Relaxed structures: amorphous Zr51P20Ta19Cu10

A learned potential made each cell by melting and quenching, and DFT then relaxed it at 0 K.

A cell of the glass, with its volume free (Cu10P19Ta19Zr50), relaxed in r2SCAN:
98
Lattice="12.3301 0 0 0 12.3301 0 0 0 12.3301" pbc="T T T"
Zr 5.602 9.439 0.321
Cu 1.745 8.752 0.444
Zr 6.867 4.547 0.639
Zr 9.416 1.583 0.682
Zr 4.366 2.178 0.665
Zr 11.048 7.732 0.774
P 4.342 11.895 0.811
Ta 12.24 2.108 0.863
Zr 12.313 10.997 1.024
Zr 7.079 11.927 1.002
P 6.651 7.23 1.512
Zr 3.909 7.148 1.629
Ta 2.039 4.132 1.687
P 9.762 11.494 1.971
Ta 3.142 10.012 2.109
Zr 2.062 0.579 2.153
Cu 4.668 4.397 2.32
Ta 12.001 5.432 2.34
Zr 9.076 5.8 2.403
Zr 8.532 8.989 2.35
Ta 0.968 7.977 2.683
Zr 6.98 2.441 2.853
Ta 10.256 3.116 2.938
Zr 5.07 11.966 3.306
Ta 11.485 0.606 3.372
Ta 5.824 9.031 3.531
Ta 0.696 2.991 3.643
Cu 10.739 10.205 3.619
Zr 5.998 6.055 3.918
Cu 3.269 8.381 3.903
Zr 8.225 11.862 3.908
Zr 3.701 2.733 4.131
Zr 2.233 5.708 4.23
Zr 1.03 10.495 4.175
Zr 11.097 7.609 4.425
Cu 8.18 7.271 4.616
Cu 11.17 4.936 4.776
P 9.433 1.577 4.911
Cu 5.885 3.77 5.105
Zr 8.662 4.164 5.235
P 6.436 10.647 5.434
P 4.014 0.54 5.461
Zr 1.502 0.76 5.59
P 4.207 7.399 5.566
Ta 1.506 8.137 5.756
Zr 8.853 9.555 5.806
Zr 6.417 1.257 5.854
P 1.81 3.554 5.878
Zr 3.875 10.296 5.98
Zr 11.114 11.721 6.106
Zr 11.539 2.556 6.159
Zr 3.88 5.038 6.819
Zr 0.364 5.638 6.934
Ta 9.376 6.717 6.921
Zr 6.484 7.749 6.857
Cu 11.356 8.753 7.052
Zr 6.953 4.189 7.538
Zr 9.019 1.656 7.585
Ta 1.362 10.554 7.645
P 9.104 11.372 7.852
P 0.351 0.68 7.992
Zr 3.866 0.793 8.017
Zr 3.47 8.079 8.047
Ta 10.098 4.38 8.104
Zr 6.457 11.116 8.06
P 0.86 7.867 8.187
Zr 1.739 3.002 8.406
P 6.524 1.602 8.6
P 5.351 6.196 8.726
Zr 8.769 9.063 9.019
Ta 7.899 6.264 9.248
Ta 3.658 10.529 9.267
Zr 11.224 11.153 9.3
Zr 11.063 6.842 9.489
Zr 2.43 5.898 9.588
Ta 5.848 8.64 9.676
P 0.067 4.639 9.769
Zr 11.236 2.219 9.918
Zr 4.991 3.778 9.867
Zr 8.234 3.42 10.228
Zr 8.499 0.306 10.268
Zr 1.15 9.196 10.329
P 3.32 1.915 10.369
Zr 1.482 0.184 10.486
Zr 5.248 0.134 10.727
P 7.134 10.499 10.747
P 10.832 8.983 10.754
Cu 3.523 8.125 11.153
Ta 5.684 6.511 11.32
Ta 1.608 3.367 11.369
P 11.168 0.204 11.527
Zr 8.465 7.368 11.837
Cu 2.932 10.69 11.843
Zr 10.588 4.656 12.013
P 6.918 1.962 12.139
Ta 3.693 5.013 12.123
Zr 0.99 6.252 12.083
Zr 9.374 10.472 12.051

A cell of the glass, with its volume free (Cu10P21Ta19Zr52), relaxed in r2SCAN:
102
Lattice="12.4502 0 0 0 12.4502 0 0 0 12.4502" pbc="T T T"
Cu 2.469 6.891 0.043
P 3.814 1.58 0.144
P 0.128 12.32 0.206
Zr 5.914 3.651 0.438
Cu 1.858 9.375 0.379
Zr 1.209 2.26 0.619
P 9.634 9.954 0.661
Zr 10.942 4.769 0.814
P 1.076 5.028 0.76
Zr 8.755 2.562 1.176
Zr 7.282 8.599 1.438
P 5.48 10.595 1.361
Cu 8.862 12.357 1.437
Ta 10.115 7.611 1.648
Zr 12.123 10.126 1.716
P 5.951 6.316 1.79
Zr 3.971 8.407 1.846
Zr 3.066 11.987 1.794
Zr 6.268 0.53 2.198
Zr 3.384 5.492 2.176
Zr 11.489 0.971 2.503
Ta 0.617 7.146 2.497
Zr 3.855 2.754 2.585
Zr 8.202 5.309 2.74
P 6.641 3.017 2.824
Cu 2.01 9.898 2.81
P 10.434 3.397 3.032
P 1.628 1.517 3.223
Zr 0.623 4.111 3.274
Zr 9.372 10.702 3.396
P 11.04 8.422 3.767
Zr 5.065 10.364 3.991
Zr 8.545 1.755 4.16
Zr 10.733 5.731 4.237
Zr 5.689 7.076 4.354
Ta 8.733 7.686 4.396
Cu 0.373 9.455 4.418
Zr 3.979 0.679 4.557
P 7.108 12.043 4.64
Ta 2.78 8.419 4.691
Zr 1.05 11.933 4.769
P 10.758 0 4.876
Zr 5.354 3.739 4.976
Ta 2.866 5.667 4.986
Zr 11.155 2.509 5.519
Zr 2.06 2.853 5.642
Zr 0.287 7.155 5.691
Zr 7.564 9.698 5.756
Zr 8.112 5.004 5.852
Zr 10.594 9.971 6.122
P 3.355 10.994 6.064
Ta 4.881 8.914 6.576
Ta 8.928 0.14 6.698
P 4.522 1.97 6.811
Cu 7.03 7.361 6.952
Zr 5.834 12.12 7.079
Ta 11.883 0.188 7.183
Zr 4.929 5.583 7.199
Zr 0.931 9.831 7.228
Zr 11.602 4.768 7.297
Cu 1.712 5.27 7.463
Zr 9.663 7.168 7.469
Ta 2.626 7.57 7.469
Zr 2.436 0.512 7.692
Zr 6.95 2.838 7.754
P 0.419 2.478 7.853
P 9.082 4.506 8.205
Zr 3.151 3.415 8.541
Ta 10.201 2.214 8.642
P 10.962 9.131 8.667
Zr 7.387 9.729 8.746
Zr 3.822 10.517 8.705
Ta 12.408 7.139 8.979
Ta 10.135 11.464 8.971
Ta 5.07 7.72 9.122
Ta 7.913 0.557 9.311
P 1.266 11.245 9.296
Ta 7.599 6.27 9.375
Ta 2.934 6.094 9.776
P 5.885 11.59 9.82
Ta 5.456 4.66 9.959
Zr 0.092 0.996 10.122
Ta 10.388 5.405 10.112
Zr 5.208 1.674 10.159
Zr 0.548 4.259 10.294
Zr 2.124 8.8 10.257
Cu 2.487 1.844 10.545
Zr 8.127 3.343 10.603
Zr 9.595 8.226 10.831
P 6.981 8.277 11.003
Zr 11.948 10.249 11.015
P 10.792 2.961 11.136
Ta 2.318 11.809 11.41
Zr 4.758 9.688 11.456
Zr 10.071 0.475 11.607
Zr 7.648 10.943 11.694
Zr 3.233 4.086 11.77
Zr 5.033 6.716 11.88
Zr 12.384 7.154 11.937
Cu 7.282 1.121 12.018
Cu 5.126 12.255 12.168
Zr 8.077 5.941 12.278

A cell of the glass, with its volume free (Cu10P19Ta19Zr50), relaxed in r2SCAN:
98
Lattice="12.3048 0 0 0 12.3048 0 0 0 12.3048" pbc="T T T"
P 8.014 2.787 0.064
Zr 9.28 5.094 0.171
Zr 5.826 10.849 0.179
Zr 0.125 4.194 0.29
Zr 6.333 6.548 0.364
Ta 5.392 2.347 0.552
Cu 10.357 7.451 0.742
Zr 3.772 8.005 0.728
Ta 4.215 4.958 0.81
Ta 11.138 10.237 1.097
Zr 2.133 10.421 1.219
Cu 2.766 2.779 1.316
Zr 0.635 0.86 1.738
Zr 0.501 7.594 1.663
P 10.288 0.291 1.752
Zr 7.527 0.693 1.782
P 6.403 8.635 1.839
Cu 8.159 10.121 1.922
Zr 7.139 4.179 2.158
Cu 8.236 6.876 2.342
Zr 9.777 2.806 2.485
Ta 4.128 0.827 2.629
Zr 1.856 5.242 2.597
Ta 10.939 5.481 2.799
P 0.004 3.26 2.952
Zr 4.785 10.342 3.01
Ta 4.7 3.435 3.256
Zr 5.376 6.56 3.471
Zr 10.163 8.363 3.533
Zr 0.162 10.151 3.47
Zr 2.863 8.222 3.618
Zr 9.376 11.474 3.891
Ta 2.135 2.434 4.074
Ta 2.289 11.826 4.218
Cu 6.579 11.834 4.311
Zr 7.335 8.948 4.444
Ta 0.481 7.177 4.509
Zr 11.644 1.056 4.557
Zr 7.293 2.083 4.678
Zr 8.391 5.33 4.738
Ta 3.048 5.22 4.94
P 10.678 6.149 5.259
Zr 0.201 4.198 5.475
Zr 4.362 1.366 5.673
Zr 5.684 4.436 5.83
Zr 5.004 10.19 5.996
P 6.809 6.987 6.07
Zr 11.256 10.209 6.108
Zr 1.907 9.202 6.261
Ta 1.346 1.16 6.524
Ta 8.154 10.72 6.541
P 6.498 0.249 6.721
P 11.334 2.197 6.797
P 8.095 3.549 6.814
P 3.071 11.669 6.769
P 1.694 6.25 6.87
Zr 4.299 6.981 6.879
Zr 9.363 7.845 6.853
Cu 11.937 7.067 7.123
Zr 9.037 1.069 7.337
Zr 2.742 3.77 7.425
Zr 10.365 4.726 7.623
Ta 11.7 12.119 8.02
Zr 6.003 2.463 8.135
Ta 7.306 5.614 8.099
Zr 6.841 8.69 8.288
P 4.883 4.852 8.534
Cu 4.141 9.093 8.488
Ta 1.731 10.677 8.639
Cu 2.039 7.934 8.678
Ta 11.824 9.046 8.745
Zr 5.086 11.638 8.885
Ta 9.491 10.465 9.011
Zr 2.579 1.026 9.077
Zr 12.203 2.517 9.213
Zr 0.774 5.649 9.454
Zr 8.79 3.206 9.553
P 10.007 0.606 9.812
Zr 9.813 6.959 9.79
Zr 3.991 6.636 10.23
Cu 7.191 10.56 10.197
P 7.125 6.831 10.271
P 4.907 1.689 10.382
P 10.891 4.511 10.39
Zr 7.402 0.884 10.654
Cu 5.569 8.762 10.728
Zr 3.039 3.591 10.768
Zr 6.303 4.231 10.802
Ta 3.287 10.036 10.824
Zr 0.085 11.544 10.888
P 10.669 9.355 11.008
Zr 0.915 8.367 11.168
P 1.005 1.808 11.535
Zr 8.252 8.687 11.932
Ta 9.256 11.41 11.906
Zr 3.284 0.45 12.001
Zr 10.514 1.831 11.99
P 2.025 5.996 11.974

A cell of the glass, with its volume free (Cu10P21Ta19Zr52), relaxed in r2SCAN:
102
Lattice="12.4384 0 0 0 12.4384 0 0 0 12.4384" pbc="T T T"
Zr 9.674 3.177 0.292
Zr 5.853 6.857 0.348
Ta 3.935 4.588 0.461
Ta 2.029 0.129 0.618
Zr 4.485 1.366 0.613
Cu 7.487 8.972 0.601
Zr 6.155 11.175 0.567
P 8.292 5.449 0.664
P 4.283 9.062 0.7
Cu 1.857 9.431 0.702
Zr 11.766 0.88 0.948
P 9.823 8.537 1.021
Ta 10.621 6.135 1.308
Zr 6.675 3.478 1.731
Cu 0.645 7.308 1.675
Zr 11.934 10.132 1.693
Zr 8.798 0.734 1.756
P 2.058 5.45 1.77
P 11.525 3.725 2.009
Zr 1.562 2.706 2.184
P 5.352 5.674 2.638
Zr 3.37 7.474 2.602
Zr 8.752 10.326 2.575
Zr 3.545 10.775 2.567
Zr 7.674 7.009 2.757
Cu 6.081 9.417 2.82
Ta 6.407 0.187 3.106
P 10.765 12.016 3.125
Zr 9.503 4.64 3.546
Ta 10.536 7.813 3.515
Zr 0.946 12.25 3.485
Zr 3.839 1.251 3.633
Zr 0.338 5.316 3.713
Zr 3.409 4.4 3.834
Ta 0.988 8.882 3.819
Zr 10.997 2.052 3.917
P 8.11 2.221 3.976
Zr 6.426 4.231 4.631
P 3.554 9.126 4.66
Ta 7.858 9.115 4.84
Ta 11.133 10.101 4.811
Ta 5.245 10.988 5.088
Zr 8.936 12.265 5.101
Zr 5.432 7.295 5.213
Zr 1.28 2.347 5.43
P 11.333 3.893 5.657
Ta 8.33 6.353 5.794
Zr 2.189 7.226 5.808
Cu 11.92 12.393 5.755
Zr 6.232 1.36 5.875
P 3.379 0.526 6.033
Zr 11.226 6.492 6.005
Zr 1.953 10.612 6.022
P 4.217 5.181 6.076
Ta 8.869 3.418 6.322
Cu 1.845 4.705 6.665
Ta 9.445 8.766 6.751
Cu 12.378 8.801 6.804
Zr 7.223 10.745 7.182
Ta 11.185 1.815 7.272
Zr 3.842 2.857 7.326
Ta 4.236 9.253 7.306
Cu 8.591 0.971 7.413
Ta 6.334 4.851 7.369
Zr 1.17 0.295 7.835
Cu 0.862 6.473 7.967
Zr 10.632 11.177 7.99
Ta 3.757 6.551 8.062
Zr 4.724 12.067 8.086
P 1.283 2.757 8.22
Zr 6.76 7.751 8.181
Zr 11.62 4.433 8.284
Ta 8.642 5.453 8.629
Zr 6.325 2.251 8.922
Zr 10.641 7.629 8.94
P 2.607 10.962 8.953
Zr 1.552 8.671 9.107
P 8.617 9.561 9.195
Zr 9.271 2.655 9.469
Zr 8.039 12.214 9.648
P 4.26 8.295 9.815
Zr 2.334 4.437 9.872
P 11.655 9.745 9.885
Zr 3.019 1.097 10.112
Zr 5.223 5.702 10.096
P 0.417 6.269 10.223
Zr 12.259 1.925 10.352
Zr 6.321 9.743 10.436
P 5.461 12.396 10.667
Cu 4.796 3.153 10.933
Zr 10.292 5.286 10.903
Zr 0.717 11.278 11.038
Ta 7.335 4.368 11.059
Zr 8.493 7.507 11.18
Ta 3.603 10.651 11.298
P 9.851 0.83 11.452
Zr 9.712 10.551 11.616
Zr 2.7 7.132 11.687
Zr 7.212 1.612 11.83
Zr 11.857 8.035 11.825
P 2.22 2.672 12.026
Zr 0.421 4.703 12.385

A cell of the glass, with its volume free (Cu10P19Ta19Zr50), relaxed in r2SCAN:
98
Lattice="12.2852 0 0 0 12.2852 0 0 0 12.2852" pbc="T T T"
Zr 7.388 10.808 0.037
Zr 2.363 11.873 0.093
Ta 4.813 4.267 0.153
Zr 11.782 0.914 0.672
P 4.837 11.661 1.046
P 9.762 2.811 1.093
Zr 2.52 6.142 1.113
Ta 6.266 6.412 1.143
Ta 1.608 3.059 1.436
Zr 4.633 9.039 1.378
Ta 10.433 9.862 1.449
Cu 6.691 0.753 1.611
Zr 11.724 4.433 1.746
Zr 7.065 3.212 1.781
Zr 1.126 9.152 1.924
Zr 9.279 0.297 1.97
Zr 4.064 1.925 2.012
Zr 10.007 6.788 2.241
Zr 7.777 8.589 2.248
P 1.55 0.815 2.544
P 0.363 6.666 2.794
Cu 7.802 5.536 3.013
Ta 3.188 11.261 3.02
Cu 4.214 6.997 3.105
Zr 6.321 11.159 3.25
Ta 12.076 11.489 3.43
Ta 5.138 4.649 3.469
Zr 9.587 3.524 3.694
Zr 2.251 4.734 3.775
Zr 12.257 2.39 4.046
Cu 9.307 10.717 4.045
Cu 7.941 1.009 4.093
Zr 11.265 8.74 4.232
Cu 6.4 6.972 4.343
P 10.241 0.802 4.393
Zr 1.983 7.735 4.508
Zr 5.614 1.742 4.666
Cu 7.254 3.809 4.712
Zr 4.737 9.15 4.833
P 7.539 9.22 4.845
Zr 2.419 1.245 5.156
Zr 11.7 5.476 5.162
P 4.4 11.71 5.172
Zr 8.875 6.716 5.307
Zr 1.751 10.546 5.525
Ta 4.299 6.451 5.815
P 1.417 3.649 5.913
Ta 4.066 3.767 6.065
Zr 6.888 11.379 6.216
Zr 8.981 1.937 6.445
Zr 11.594 12.12 6.505
Ta 9.442 9.354 6.58
P 2.8 8.518 6.847
P 9.748 4.761 7.032
Zr 6.758 5.038 7.011
Cu 4.59 1.193 7.226
Zr 1.83 5.946 7.243
Zr 6.788 8.155 7.212
P 6.564 2.369 7.302
Zr 11.919 8.154 7.28
Zr 11.681 2.917 7.454
P 9.06 11.736 7.472
P 1.91 0.113 7.588
Zr 4.296 10.729 7.628
Zr 2.264 2.771 8.235
P 4.287 5.293 8.162
Ta 8.975 6.783 8.499
Cu 11.386 10.511 8.642
Zr 4.261 7.864 8.965
Zr 1.937 10.132 8.981
P 6.24 9.892 9.117
Zr 6.86 0.305 9.208
Zr 8.582 3.544 9.154
Zr 10.125 0.946 9.262
Zr 5.034 3.071 9.325
Zr 11.573 5.314 9.276
Zr 8.877 9.787 9.327
Ta 3.542 0.459 9.63
Cu 1.047 7.544 9.617
P 10.883 7.893 9.79
Zr 0.497 0.476 9.904
Zr 6.374 5.775 10.05
Zr 2.755 5.448 10.308
Ta 4.683 10.654 10.9
Ta 6.535 8.342 11.117
Ta 11.17 3.059 11.158
Zr 12.06 9.879 11.201
Zr 2.503 2.527 11.268
P 6.826 3.413 11.253
Ta 9.953 11.506 11.525
Ta 8.478 1.569 11.612
Zr 2.531 8.695 11.601
Ta 5.352 1.23 11.687
P 0.755 4.635 11.727
P 4.492 6.837 11.692
Ta 9.261 8.151 11.773
Zr 8.857 5.05 12.121
Zr 12.026 7.036 12.194

A cell of the glass, with its volume free (Cu10P21Ta19Zr52), relaxed in r2SCAN:
102
Lattice="12.453 0 0 0 12.453 0 0 0 12.453" pbc="T T T"
Zr 3.341 0.971 0.222
Ta 9.122 2.535 0.18
Zr 7.254 5.12 0.544
Cu 9.459 10.698 0.511
Zr 6.501 1.937 0.617
P 0.699 0.794 1.083
P 3.517 8.544 1.465
P 9.661 4.576 1.645
Zr 11.325 8.692 1.626
Ta 3.381 5.973 1.724
Zr 6.259 8.718 1.691
Ta 1.886 3.151 1.919
Zr 12.209 5.511 1.909
Zr 11.297 2.511 2.05
Zr 2.109 10.982 1.993
Zr 8.431 0.149 2.173
Zr 5.093 11.915 2.209
Zr 4.831 3.031 2.38
Zr 11.358 11.723 2.389
Cu 8.76 9.757 2.64
Zr 8.81 6.785 2.851
P 3.157 0.994 2.956
Zr 7.903 3.311 3.212
Zr 1.46 7.839 3.247
Zr 5.979 5.934 3.276
P 1.955 5.164 3.589
P 6.777 10.733 3.697
Ta 0.761 0.929 3.8
P 11.307 6.962 3.819
Zr 4.45 8.994 3.926
Zr 10.882 9.422 4.318
Cu 1.016 10.344 4.26
Zr 10.357 1.404 4.524
Ta 10.188 4.655 4.513
Ta 0.232 3.488 4.55
Zr 6.31 1.031 4.821
Zr 3.043 2.922 4.77
P 5.66 3.712 4.836
Zr 7.44 8.473 4.981
Zr 8.76 11.518 5.311
Zr 3.03 11.96 5.266
Zr 3.925 5.907 5.437
Zr 0.587 6.059 5.748
Ta 7.406 5.364 5.817
Ta 2.6 8.939 5.833
Ta 12.035 11.655 5.83
Cu 8.635 2.79 5.977
Ta 9.963 7.147 5.964
Ta 5.94 10.875 6.174
P 10.917 3.342 6.569
Cu 10.179 9.682 6.777
Zr 0.337 1.617 6.947
Cu 10.033 0.848 7.008
P 2.871 1.605 6.962
Cu 2.27 3.973 7.146
Zr 0.147 8.9 7.164
Ta 5.017 3.074 7.32
Zr 5.274 8.088 7.291
P 7.839 7.293 7.428
P 3.828 10.348 7.421
Cu 2.498 7.003 7.553
P 7.449 3.437 7.72
Ta 4.643 0.244 7.844
P 11.522 6.529 7.79
Ta 7.956 9.825 7.757
Zr 7.462 0.614 7.918
Zr 9.371 5.112 8.113
Zr 1.61 11.641 8.185
Zr 0.122 4.175 8.795
Zr 6.102 5.59 8.789
Zr 10.813 11.47 8.812
Zr 10.132 2.276 9.293
Ta 3.145 5.272 9.278
Zr 10.045 8.043 9.323
Zr 5.674 10.44 9.447
Zr 2.604 2.057 9.528
Zr 2.819 9.093 9.496
P 0.068 1.08 9.641
P 4.83 3.46 9.717
Zr 0.671 6.972 9.701
Cu 7.136 8.009 9.693
P 0.266 9.689 9.696
P 3.427 11.945 10.198
Zr 7.494 3.462 10.366
Zr 5.501 1.021 10.455
P 8.271 6.056 10.499
Ta 8.571 10.309 10.498
Ta 8.292 0.561 10.828
Zr 10.466 4.849 11.39
Zr 4.339 7.247 11.431
Cu 11.161 9.838 11.395
Zr 1.117 11.627 11.366
P 6.338 9.056 11.575
Zr 0.455 2.721 11.719
Zr 10.887 0.326 11.878
Zr 1.561 5.458 11.903
P 11.66 7.104 12.009
Zr 4.224 4.058 12.073
Ta 4.092 10.365 12.121
Zr 8.722 8.077 12.308
Zr 1.452 8.591 12.325
Ta 6.764 11.348 12.441
